Relaxed surfaces of Zr5B8Cd4Pb (P-6m2)

Miller indices refer to the conventional cell with roughly a = 3.2 Å, c = 29.8 Å. A slab's termination, or an adsorbate's site, needn't be the most stable one. Unless it was free, the lattice is the bulk crystal's, which may come from another functional.

A (0001) slab (16 B, 8 Cd, 2 Pb and 10 Zr atoms), relaxed in r2SCAN with the first 28 atoms held:
36
Lattice="3.1939 0 0 0 5.5319 0 0 0 41.8611" pbc="T T F"
Zr 0 0 12.471
Zr 1.597 2.766 12.471
B 1.597 0.922 14.164
B 0 1.844 14.171
B 0 3.688 14.164
B 1.597 4.61 14.171
Zr 0 0 15.942
Zr 1.597 2.766 15.942
B 1.597 0.922 17.711
B 0 1.844 17.711
B 0 3.688 17.711
B 1.597 4.61 17.711
Zr 0 0 19.48
Zr 1.597 2.766 19.48
B 1.597 0.922 21.248
B 0 1.844 21.248
B 0 3.688 21.248
B 1.597 4.61 21.248
Zr 0 0 23.017
Zr 1.597 2.766 23.017
B 1.597 0.922 24.795
B 0 1.844 24.788
B 0 3.688 24.795
B 1.597 4.61 24.788
Zr 0 0 26.488
Zr 1.597 2.766 26.488
Cd 0 1.844 29.012
Cd 1.597 4.61 29.012
Cd 1.598 2.765 7.408
Cd 0.001 5.531 7.408
Cd 0.001 1.842 9.923
Cd 1.598 4.607 9.923
Cd 1.597 2.756 31.421
Cd 0.001 5.52 31.423
Pb 3.192 1.878 34.109
Pb 1.596 4.644 34.123

A (10-15) slab (40 B, 20 Cd, 5 Pb and 25 Zr atoms), relaxed in r2SCAN with the first 42 atoms held:
90
Lattice="3.1939 0 0 1.5969 32.8193 0 0 0 29.1602" pbc="T T F"
Cd 3.194 7.091 11.908
Cd 3.194 16.127 12.04
B 1.597 31.315 11.981
Cd 1.597 9.698 12.103
Zr 3.194 29.323 12.072
B 1.597 27.331 12.163
Zr 3.194 4.025 12.517
B 1.597 2.095 12.637
B 3.194 26.941 12.999
Zr 1.597 24.949 13.089
B 3.194 22.954 13.179
B 3.194 1.712 13.475
Zr 3.194 32.531 13.562
B 1.597 30.537 13.653
Cd 1.597 17.958 13.907
B 1.597 22.56 14.012
Zr 3.194 20.635 14.135
Pb 3.194 11.942 14.162
Cd 1.597 5.926 14.417
Cd 1.597 14.962 14.549
B 3.194 30.15 14.489
Cd 3.194 8.533 14.611
Zr 1.597 28.157 14.58
B 3.194 26.165 14.671
Zr 1.597 2.86 15.025
B 3.194 0.929 15.145
B 1.597 25.776 15.507
Zr 3.194 23.783 15.598
B 1.597 21.788 15.687
B 1.597 0.547 15.984
Zr 1.597 31.365 16.071
B 3.194 29.372 16.161
Cd 3.194 16.792 16.416
B 3.194 21.394 16.521
Zr 1.597 19.47 16.643
Pb 1.597 10.776 16.67
Cd 3.194 4.76 16.925
B 1.597 28.984 16.998
Cd 1.597 7.367 17.12
Cd 3.194 13.796 17.057
Zr 3.194 26.991 17.088
B 1.597 24.999 17.18
Zr 3.194 5.985 7.316
B 1.597 4.364 7.757
B 3.194 3.939 8.459
Zr 1.597 1.947 8.56
B 3.194 0.114 8.793
Pb 3.194 15.002 8.801
Cd 1.597 8.136 8.976
B 3.194 32.472 9.45
Zr 1.597 30.461 9.562
Cd 3.194 10.578 9.659
Cd 1.597 17.497 9.668
B 3.194 28.613 9.781
Zr 1.597 5.18 10.009
B 3.194 3.216 10.12
B 1.597 28.135 10.438
Zr 3.194 26.141 10.588
B 1.597 24.235 10.783
B 1.597 2.843 10.95
Zr 3.194 0.863 11.11
B 3.194 31.686 11.14
Pb 1.597 13.138 11.22
Cd 3.194 19.253 11.354
B 3.194 23.785 11.433
Zr 1.597 21.922 11.619
Zr 3.194 1.588 17.609
B 3.194 32.522 17.73
B 3.194 24.622 18.021
Zr 1.597 22.625 18.055
B 3.194 20.652 18.214
B 1.597 32.048 18.373
Zr 3.194 30.171 18.575
B 1.597 28.173 18.726
Cd 1.597 15.702 18.881
B 1.597 20.265 19.041
Zr 3.194 18.32 19.148
Cd 1.597 3.716 19.341
B 3.194 27.694 19.38
Pb 3.194 9.554 19.473
Cd 3.194 6.342 19.642
Zr 1.597 25.843 19.6
Cd 1.597 12.599 19.702
B 3.194 23.826 19.718
B 1.597 23.36 20.373
Zr 3.194 21.523 20.607
B 1.597 19.515 20.712
Cd 3.194 14.733 21.331
B 3.194 19.051 21.396
Zr 1.597 17.399 21.813

A (10-16) slab (40 B, 20 Cd, 5 Pb and 25 Zr atoms), relaxed in r2SCAN with the first 33 atoms held:
90
Lattice="3.1939 0 0 0 34.0773 0 0 0 27.5418" pbc="T T F"
Cd 0 6.53 11.973
B 1.597 23.603 11.992
Zr 0 25.599 12.05
B 1.597 27.593 12.106
Pb 1.597 12.548 12.162
B 1.597 1.494 12.332
Zr 0 3.427 12.354
Cd 1.597 9.116 12.359
Cd 0 18.567 12.351
Cd 0 15.532 12.77
Zr 1.597 21.22 12.775
B 0 23.149 12.794
B 0 31.131 13.023
B 0 1.05 13.14
Zr 1.597 33.126 13.08
B 1.597 26.696 13.717
Zr 0 28.689 13.772
B 1.597 30.683 13.829
Cd 1.597 5.183 14.389
B 0 22.256 14.408
Zr 1.597 24.252 14.465
B 0 26.246 14.522
Pb 0 11.201 14.578
B 0 0.147 14.747
Zr 1.597 2.08 14.77
Cd 0 7.769 14.775
Cd 1.597 17.22 14.767
Cd 1.597 14.185 15.186
Zr 0 19.873 15.191
B 1.597 21.802 15.21
B 1.597 29.784 15.439
Zr 0 31.779 15.495
B 1.597 33.78 15.556
Zr 0 5.677 7.208
B 1.597 4.064 7.619
Zr 1.597 1.617 8.256
B 0 3.608 8.301
B 0 33.851 8.36
Cd 1.597 7.784 8.837
Zr 0 31.333 8.95
B 1.597 33.346 8.981
B 1.597 29.484 9.055
Zr 1.597 26.96 9.642
Pb 0 14.459 9.735
B 0 25.052 9.705
B 0 28.964 9.665
B 0 2.786 9.902
Zr 1.597 4.758 9.911
Cd 1.597 19.972 9.931
Cd 0 10.012 9.99
Cd 1.597 17.07 10.257
Zr 0 22.678 10.349
B 1.597 24.554 10.325
B 1.597 32.442 10.605
Zr 0 0.365 10.72
B 1.597 2.357 10.702
B 0 28.033 11.294
Zr 1.597 30.021 11.412
B 0 31.996 11.398
Zr 1.597 27.346 16.135
B 0 25.371 16.152
B 0 29.337 16.25
Cd 0 3.929 16.666
B 1.597 20.934 16.841
Zr 0 22.92 16.831
B 1.597 24.917 16.944
Zr 0 0.621 17.243
Pb 1.597 9.707 17.194
B 1.597 32.809 17.236
Cd 1.597 6.498 17.312
Cd 0 15.915 17.252
Cd 0 12.895 17.601
Zr 1.597 18.531 17.591
B 0 20.484 17.636
B 0 32.288 17.842
B 0 28.395 17.884
Zr 1.597 30.401 17.9
B 1.597 27.873 18.491
B 1.597 23.994 18.579
Zr 0 26.019 18.596
Cd 1.597 2.617 19.033
B 0 19.608 19.241
B 0 23.477 19.196
Zr 1.597 21.624 19.292
Cd 0 5.095 19.644
Cd 1.597 14.725 19.729
Pb 0 8.228 19.825
B 1.597 19.09 19.888
Cd 1.597 11.524 19.98
Zr 0 17.417 20.199

A (10-16) slab (40 B, 20 Cd, 5 Pb and 25 Zr atoms), relaxed in r2SCAN with the first 36 atoms held:
90
Lattice="3.1939 0 0 0 34.0773 0 0 0 26.8504" pbc="T T F"
Cd 1.597 7.877 11.282
B 0 24.95 11.301
Zr 1.597 26.946 11.358
B 0 28.94 11.414
Pb 0 13.896 11.471
B 0 2.841 11.64
Zr 1.597 4.775 11.663
Cd 0 10.463 11.668
Cd 1.597 19.914 11.66
Cd 1.597 16.879 12.079
Zr 0 22.568 12.083
B 1.597 24.496 12.103
B 1.597 32.478 12.332
Zr 0 0.396 12.388
B 1.597 2.397 12.449
B 0 28.043 13.025
Zr 1.597 30.036 13.081
B 0 32.03 13.137
Cd 0 6.53 13.697
B 1.597 23.603 13.717
Zr 0 25.599 13.774
B 1.597 27.593 13.83
Pb 1.597 12.548 13.886
B 1.597 1.494 14.056
Zr 0 3.427 14.079
Cd 1.597 9.116 14.084
Cd 0 18.567 14.075
Cd 0 15.532 14.494
Zr 1.597 21.22 14.499
B 0 23.149 14.519
B 0 31.131 14.747
Zr 1.597 33.126 14.804
B 0 1.05 14.864
B 1.597 26.696 15.441
Zr 0 28.689 15.497
B 1.597 30.683 15.553
Zr 0 3.03 7.541
B 1.597 1.141 7.68
B 1.597 4.845 7.703
B 0 0.639 8.287
Zr 1.597 32.687 8.253
B 0 30.84 8.359
Cd 0 9.146 8.77
Zr 0 28.311 8.949
Zr 0 6.016 8.962
Pb 1.597 15.759 9.018
B 1.597 26.403 9.012
B 1.597 30.319 8.974
Cd 0 21.307 9.247
B 1.597 4.088 9.256
Cd 1.597 11.685 9.311
Cd 0 18.384 9.589
B 0 25.903 9.629
Zr 1.597 24.025 9.657
B 0 33.79 9.906
Zr 1.597 1.709 10.032
B 0 3.702 10.041
B 1.597 29.383 10.603
Zr 0 31.371 10.718
B 1.597 33.345 10.703
Cd 1.597 5.206 16.074
B 0 22.276 16.15
Zr 1.597 24.258 16.137
B 0 26.25 16.25
B 0 0.136 16.439
Zr 1.597 2.053 16.504
Cd 0 7.732 16.629
Pb 0 11.019 16.59
Cd 1.597 17.254 16.59
Cd 1.597 14.256 16.858
Zr 0 19.877 16.901
B 1.597 21.827 16.945
B 1.597 29.714 17.209
B 1.597 33.756 17.194
Zr 0 31.739 17.305
B 0 29.178 17.828
B 0 25.326 17.883
Zr 1.597 27.344 17.914
Cd 0 3.746 18.524
B 1.597 24.815 18.505
B 1.597 20.955 18.55
Zr 0 22.964 18.601
B 1.597 32.95 18.708
Zr 0 0.473 18.907
Cd 1.597 6.182 19.062
Pb 1.597 9.242 19.091
Cd 0 16.082 19.083
B 0 20.438 19.197
Cd 0 13 19.259
Zr 1.597 18.768 19.518

A (10-14) slab (32 B, 16 Cd, 4 Pb and 20 Zr atoms), relaxed in r2SCAN with the first 31 atoms held:
72
Lattice="3.1939 0 0 0 31.7529 0 0 0 27.9923" pbc="T T F"
B 0 30.841 12.316
Zr 0 4.642 12.413
B 1.597 23.237 12.44
Zr 1.597 28.862 12.564
B 1.597 2.727 12.685
Cd 1.597 18.641 12.699
Zr 0 21.328 12.714
B 0 26.883 12.812
Pb 0 12.664 13.428
B 0 2.412 13.552
Cd 1.597 15.705 13.575
B 1.597 26.561 13.676
Zr 1.597 0.425 13.797
Zr 0 24.582 13.924
B 0 30.198 14.044
Cd 0 9.301 14.145
Cd 1.597 6.687 14.157
B 1.597 22.6 14.171
B 1.597 29.877 14.909
Zr 1.597 3.678 15.006
B 0 22.273 15.033
Zr 0 27.898 15.157
B 0 1.764 15.278
Cd 0 17.677 15.292
Zr 1.597 20.364 15.307
B 1.597 25.919 15.405
Pb 1.597 11.7 16.021
B 1.597 1.448 16.144
Cd 0 14.742 16.168
B 0 25.597 16.269
Zr 0 31.214 16.389
B 1.597 4.426 7.836
B 0 4.254 8.302
Zr 1.597 2.204 8.629
B 0 0.393 9.026
B 1.597 0.009 9.707
Zr 1.597 5.547 9.821
Zr 0 29.776 9.975
B 0 3.631 10.088
B 1.597 27.948 10.345
Pb 1.597 13.955 10.665
B 1.597 3.332 10.947
B 0 27.521 11.029
Cd 0 16.681 11.155
Zr 0 1.375 11.26
Cd 0 7.688 11.437
Zr 1.597 25.518 11.356
B 1.597 31.133 11.453
Cd 1.597 10.225 11.677
B 0 23.631 11.713
Zr 1.597 23.613 16.47
Cd 0 5.784 16.613
B 1.597 29.229 16.69
Cd 1.597 8.431 16.82
B 0 21.661 16.787
B 0 28.812 17.382
Zr 0 2.72 17.551
B 1.597 21.34 17.64
Zr 1.597 26.956 17.739
Cd 1.597 16.781 17.822
Zr 0 19.406 17.883
B 0 24.956 18.036
B 1.597 24.54 18.719
Pb 0 10.713 18.872
Cd 1.597 13.763 18.872
Zr 0 22.718 19.094
Cd 1.597 4.834 19.196
Cd 0 7.399 19.311
B 1.597 20.72 19.363
B 0 20.307 20.074
Cd 0 15.988 20.332
Zr 1.597 18.682 20.607

A (10-13) slab (32 B, 16 Cd, 4 Pb and 20 Zr atoms), relaxed in r2SCAN with the first 28 atoms held:
72
Lattice="3.1939 0 0 1.5969 30.8981 0 0 0 25.5957" pbc="T T F"
Cd 3.194 17.13 10.913
B 3.194 24.051 10.928
Pb 1.597 14.087 11.022
B 1.597 0.466 11.053
B 3.194 4.123 11.115
Zr 1.597 29.412 11.466
B 1.597 23.797 11.815
B 3.194 27.462 11.879
B 1.597 3.882 12.005
Cd 1.597 10.797 12.019
Cd 3.194 8.192 12.25
Zr 3.194 21.918 12.248
Zr 3.194 1.922 12.416
Cd 1.597 19.239 12.458
B 1.597 27.213 12.767
B 3.194 30.868 12.829
Zr 3.194 25.262 13.18
Zr 3.194 5.266 13.348
Cd 1.597 16.387 13.577
B 1.597 23.308 13.593
Pb 3.194 13.344 13.686
B 1.597 30.621 13.717
B 1.597 3.381 13.78
Zr 3.194 28.67 14.13
B 3.194 23.054 14.479
B 1.597 26.719 14.543
B 3.194 3.139 14.669
Cd 3.194 10.054 14.683
B 1.597 1.273 7.846
Zr 3.194 6.498 7.949
Zr 3.194 26.684 7.958
Pb 3.194 15.16 8.196
B 3.194 1.158 8.33
Cd 1.597 17.924 8.437
B 1.597 24.914 8.402
B 1.597 4.954 8.613
Zr 3.194 30.064 8.844
B 3.194 24.574 9.102
Cd 1.597 8.842 9.268
B 1.597 28.151 9.253
B 3.194 4.641 9.375
Cd 3.194 11.371 9.477
Cd 3.194 20.081 9.647
Zr 1.597 22.755 9.584
Zr 1.597 2.686 9.739
B 3.194 27.908 10.109
B 3.194 0.698 10.163
Zr 1.597 26.015 10.578
Zr 1.597 6.049 10.741
Cd 1.597 7.468 14.754
Zr 1.597 21.141 14.852
Zr 1.597 1.168 15.015
Cd 3.194 18.527 15.043
B 3.194 26.481 15.434
B 1.597 30.171 15.485
Zr 1.597 24.483 15.868
Zr 1.597 4.444 16.076
B 3.194 22.509 16.23
Cd 3.194 15.58 16.328
B 3.194 29.927 16.341
B 3.194 2.596 16.491
Pb 1.597 12.546 16.587
Zr 1.597 28.01 16.75
B 1.597 22.167 16.985
B 1.597 2.242 17.195
Cd 1.597 9.37 17.286
B 3.194 26.02 17.268
Cd 3.194 6.807 17.379
Zr 3.194 0.49 17.639
Cd 1.597 17.879 17.615
Zr 3.194 20.584 17.625
B 1.597 25.903 17.753

A (10-13) slab (32 B, 16 Cd, 4 Pb and 20 Zr atoms), relaxed in r2SCAN with the first 30 atoms held:
72
Lattice="3.1939 0 0 1.5969 30.8981 0 0 0 27.7222" pbc="T T F"
Cd 1.597 19.239 11.507
B 1.597 27.213 11.816
B 3.194 30.868 11.878
Zr 3.194 25.262 12.229
Zr 3.194 5.266 12.397
Cd 1.597 16.387 12.626
B 1.597 23.308 12.642
Pb 3.194 13.344 12.735
B 1.597 3.381 12.829
B 1.597 30.621 12.766
Zr 3.194 28.67 13.179
B 3.194 23.054 13.528
B 1.597 26.719 13.593
B 3.194 3.139 13.719
Cd 3.194 10.054 13.732
Cd 1.597 7.449 13.963
Zr 1.597 21.175 13.961
Zr 1.597 1.179 14.129
Cd 3.194 18.496 14.172
B 3.194 26.471 14.48
B 1.597 30.125 14.542
Zr 1.597 24.519 14.893
Zr 1.597 4.523 15.062
Cd 3.194 15.645 15.291
B 3.194 22.565 15.306
Pb 1.597 12.602 15.4
B 3.194 29.878 15.431
B 3.194 2.638 15.493
Zr 1.597 27.927 15.844
B 1.597 22.312 16.192
B 1.597 4.674 7.855
B 3.194 4.539 8.332
Zr 1.597 2.522 8.827
B 3.194 0.752 9.374
Zr 1.597 5.954 9.74
Pb 1.597 14.36 9.855
B 1.597 0.424 10.083
B 3.194 4.065 10.163
Cd 3.194 17.122 10.15
B 3.194 23.897 10.328
Zr 1.597 29.359 10.535
B 1.597 23.769 10.813
B 1.597 3.838 11.046
B 3.194 27.57 11.058
Cd 3.194 8.219 11.178
Cd 1.597 10.765 11.167
Zr 3.194 21.856 11.343
Zr 3.194 1.916 11.519
B 1.597 2.385 16.343
B 3.194 26.016 16.277
Cd 3.194 6.751 16.494
Cd 1.597 9.395 16.463
Cd 1.597 17.817 16.746
Zr 3.194 20.462 16.702
Zr 3.194 0.4 16.764
B 1.597 25.763 17.151
B 3.194 29.388 17.262
Zr 3.194 23.794 17.503
Zr 3.194 3.757 17.673
Cd 1.597 14.858 18.036
B 1.597 21.896 17.994
B 1.597 29.031 17.982
Pb 3.194 11.77 18.317
Zr 3.194 27.217 18.502
B 3.194 21.673 18.857
B 1.597 25.264 18.969
Cd 1.597 5.991 19.141
Cd 3.194 8.554 19.061
Cd 3.194 17.153 19.339
Zr 1.597 19.838 19.343
B 3.194 24.919 19.68
Zr 1.597 23.161 20.142

A (10-14) slab (32 B, 16 Cd, 4 Pb and 20 Zr atoms), relaxed in r2SCAN with the first 26 atoms held:
72
Lattice="3.1939 0 0 0 31.7529 0 0 0 25.2433" pbc="T T F"
B 0 28.913 11.077
Zr 0 2.715 11.175
B 1.597 21.309 11.202
Zr 1.597 26.934 11.325
B 1.597 0.8 11.447
Cd 1.597 16.714 11.461
Zr 0 19.401 11.476
B 0 24.956 11.573
Pb 0 10.736 12.19
B 0 0.485 12.313
Cd 1.597 13.778 12.336
B 1.597 24.634 12.437
Zr 1.597 30.25 12.558
Zr 0 22.654 12.685
B 0 28.27 12.806
Cd 1.597 4.759 12.919
Cd 0 7.374 12.907
B 1.597 20.673 12.932
B 1.597 27.95 13.67
Zr 1.597 1.751 13.767
B 0 20.346 13.794
Zr 0 25.97 13.918
B 0 31.589 14.039
Cd 0 15.75 14.053
Zr 1.597 18.437 14.068
B 1.597 23.992 14.166
Cd 1.597 6.487 7.59
Zr 0 24.487 7.604
B 1.597 22.69 7.906
B 0 29.992 7.948
Cd 0 9.059 8.068
Zr 1.597 3.432 8.415
B 1.597 29.823 8.419
B 0 22.291 8.577
Zr 0 27.801 8.769
Cd 0 17.668 8.874
Zr 1.597 20.428 8.893
B 0 1.815 8.977
B 1.597 25.856 9.012
Pb 1.597 11.858 9.333
B 1.597 1.458 9.72
Cd 0 14.765 9.712
B 0 25.543 9.846
Zr 0 31.227 9.948
Cd 0 5.569 10.155
Zr 1.597 23.617 10.158
B 1.597 29.214 10.208
B 0 21.634 10.361
Cd 1.597 8.222 10.497
Pb 1.597 9.454 14.936
Cd 0 12.812 14.891
B 1.597 31.263 14.875
B 0 23.688 15.034
Zr 0 29.288 15.088
Zr 1.597 21.665 15.304
B 1.597 27.36 15.397
Cd 0 3.828 15.497
B 0 19.679 15.531
Cd 1.597 6.287 16.039
B 0 27.048 16.232
Zr 0 0.709 16.306
B 1.597 19.282 16.264
Zr 1.597 25.102 16.474
Cd 1.597 14.901 16.699
B 1.597 30.617 16.676
Zr 0 17.633 16.761
B 0 23.078 16.825
Cd 1.597 11.697 17.314
B 1.597 22.915 17.297
B 0 30.218 17.345
Zr 1.597 28.413 17.64
Pb 0 8.636 17.761

A (10-12) slab (32 B, 16 Cd, 4 Pb and 20 Zr atoms), relaxed in r2SCAN with the first 33 atoms held:
72
Lattice="3.1939 0 0 0 30.2728 0 0 0 28.6042" pbc="T T F"
B 0 23.699 11.904
Pb 0 13.957 11.969
B 1.597 0.559 12.292
Zr 0 5.88 12.343
Zr 1.597 21.866 12.501
B 0 27.186 12.552
B 1.597 4.04 12.939
Cd 0 19.216 12.946
Zr 1.597 25.278 13.135
B 0 0.391 13.198
Cd 0 10.767 13.251
Cd 1.597 8.193 13.711
B 0 23.368 13.718
B 0 3.878 13.846
Zr 1.597 28.756 13.782
Cd 0 16.473 14.312
Zr 1.597 1.962 14.428
B 0 26.85 14.365
B 1.597 23.194 14.623
Pb 1.597 13.452 14.688
B 0 0.053 15.011
Zr 1.597 5.375 15.062
Zr 0 21.36 15.22
B 1.597 26.68 15.271
B 0 3.535 15.658
Cd 1.597 18.71 15.665
Zr 0 24.773 15.855
B 1.597 30.159 15.918
Cd 1.597 10.262 15.971
Cd 0 7.688 16.43
B 1.597 22.863 16.437
Zr 0 28.251 16.501
B 1.597 3.373 16.566
B 1.597 4.895 7.857
B 0 4.805 8.362
Zr 1.597 29.647 8.459
Zr 1.597 2.889 9.027
B 0 27.955 9.06
B 0 0.994 9.616
Zr 1.597 6.329 9.618
B 1.597 27.658 9.799
B 0 4.503 10.223
B 1.597 0.835 10.482
Zr 0 25.76 10.452
Cd 1.597 11.25 10.715
Cd 0 8.705 10.861
B 1.597 4.344 11.114
B 1.597 23.952 11.127
Zr 0 29.25 11.125
B 1.597 27.324 11.65
Zr 0 2.446 11.727
Cd 1.597 16.954 11.776
Zr 0 1.507 17.097
B 1.597 26.323 17.128
Cd 1.597 15.887 17.154
B 0 22.712 17.35
Zr 0 4.859 17.74
Pb 0 12.936 17.694
B 1.597 29.857 17.794
Zr 1.597 20.836 17.924
B 0 26.064 17.898
Cd 0 18.216 18.322
B 0 29.755 18.287
Zr 1.597 24.318 18.553
Cd 0 9.831 18.93
Cd 1.597 7.208 19.063
B 0 22.388 19.15
B 1.597 22.112 19.921
Cd 0 15.463 20.081
Pb 1.597 12.56 20.602
Zr 0 20.624 20.744
Cd 1.597 17.936 20.951

A (10-11) slab (32 B, 16 Cd, 4 Pb and 20 Zr atoms), relaxed in r2SCAN with the first 28 atoms held:
72
Lattice="3.1939 0 0 1.5969 29.8913 0 0 0 27.3971" pbc="T T F"
Cd 3.194 19.802 11.635
Zr 1.597 29.379 11.599
Zr 3.194 3.011 11.926
B 3.194 24.008 12.026
Zr 3.194 6.467 12.247
B 3.194 27.534 12.353
B 1.597 1.163 12.681
Cd 3.194 11.416 12.707
B 1.597 23.916 12.943
B 1.597 4.689 13.008
Cd 3.194 17.195 13.245
B 1.597 27.447 13.271
Cd 1.597 8.895 13.399
B 3.194 1.079 13.599
Zr 3.194 22.145 13.704
B 3.194 4.61 13.927
Pb 1.597 14.22 13.894
Zr 3.194 25.601 14.026
Cd 1.597 19.546 14.389
Zr 3.194 29.123 14.353
Zr 1.597 2.755 14.68
B 1.597 23.752 14.78
Zr 1.597 6.211 15.002
B 1.597 27.278 15.107
B 3.194 0.907 15.435
Cd 1.597 11.16 15.462
B 3.194 23.66 15.697
B 3.194 4.433 15.762
B 1.597 5.11 7.858
B 3.194 5.063 8.371
Zr 3.194 29.569 8.928
Zr 1.597 3.217 9.198
Zr 1.597 6.685 9.495
B 1.597 24.18 9.641
B 1.597 27.942 9.674
B 3.194 1.38 9.955
Cd 1.597 11.675 10.134
B 3.194 24.15 10.145
B 3.194 4.924 10.254
Cd 3.194 9.158 10.536
B 3.194 27.746 10.473
Pb 3.194 14.528 10.741
Cd 1.597 17.438 10.663
B 1.597 1.297 10.835
Zr 1.597 22.354 11
B 1.597 4.839 11.157
Zr 1.597 25.907 11.225
B 3.194 27.178 16.004
Cd 3.194 8.662 16.053
Cd 1.597 16.855 16.109
B 1.597 0.819 16.353
Zr 1.597 21.905 16.513
B 1.597 4.363 16.638
Zr 1.597 25.322 16.719
Pb 3.194 13.928 16.875
Cd 3.194 19.29 17.037
Zr 1.597 28.811 17.137
Zr 3.194 2.546 17.377
B 3.194 23.541 17.536
Zr 3.194 5.944 17.702
B 3.194 26.977 17.886
B 1.597 0.682 18.244
Cd 3.194 10.972 18.441
B 1.597 23.471 18.42
B 3.194 0.636 18.741
Cd 1.597 8.408 18.735
B 1.597 26.789 18.666
Cd 3.194 16.624 19.01
Zr 3.194 21.762 19.235
Zr 3.194 25.147 19.432
Cd 1.597 19.127 19.703
Pb 1.597 13.73 19.776

A (10-10) slab (32 B, 16 Cd, 4 Pb and 20 Zr atoms), relaxed in r2SCAN with the first 36 atoms held:
72
Lattice="3.1939 0 0 0 29.763 0 0 0 26.9859" pbc="T T F"
B 1.597 1.769 11.188
B 1.597 5.315 11.188
B 1.597 24.448 11.188
B 1.597 27.994 11.188
Zr 0 0 12.11
Zr 0 3.538 12.11
Zr 0 7.009 12.11
Cd 0 11.98 12.11
Cd 0 17.784 12.11
Zr 0 22.754 12.11
Zr 0 26.225 12.11
B 1.597 1.768 13.032
B 1.597 5.309 13.032
Cd 1.597 9.533 13.032
Pb 1.597 14.882 13.032
Cd 1.597 20.23 13.032
B 1.597 24.454 13.032
B 1.597 27.995 13.032
B 0 1.769 13.954
B 0 5.315 13.954
B 0 24.448 13.954
B 0 27.994 13.954
Zr 1.597 0 14.876
Zr 1.597 3.538 14.876
Zr 1.597 7.009 14.876
Cd 1.597 11.98 14.876
Cd 1.597 17.784 14.876
Zr 1.597 22.754 14.876
Zr 1.597 26.225 14.876
B 0 1.768 15.798
B 0 5.309 15.798
Cd 0 9.533 15.798
Pb 0 14.882 15.798
Cd 0 20.23 15.798
B 0 24.454 15.798
B 0 27.995 15.798
B 1.597 5.285 7.879
B 1.597 24.478 7.879
B 0 5.276 8.389
B 0 24.487 8.389
Zr 1.597 3.514 9.385
Zr 1.597 7.002 9.364
Zr 1.597 22.761 9.364
Zr 1.597 26.249 9.385
Zr 1.597 0 9.456
Cd 1.597 12.019 9.499
Cd 1.597 17.744 9.499
Pb 0 14.882 9.829
Cd 0 9.556 10.161
Cd 0 20.208 10.161
B 0 1.742 10.3
B 0 5.296 10.279
B 0 24.467 10.279
B 0 28.021 10.3
B 1.597 1.793 16.715
B 1.597 5.323 16.673
B 1.597 24.44 16.673
B 1.597 27.97 16.715
Zr 0 0 17.643
Zr 0 3.583 17.584
Zr 0 6.979 17.606
Zr 0 22.784 17.606
Zr 0 26.18 17.584
Cd 0 12.062 17.793
Cd 0 17.701 17.793
Cd 1.597 9.524 18.458
Cd 1.597 20.239 18.458
B 1.597 1.838 18.617
B 1.597 27.925 18.617
Pb 1.597 14.882 18.749
B 0 1.81 19.128
B 0 27.953 19.128
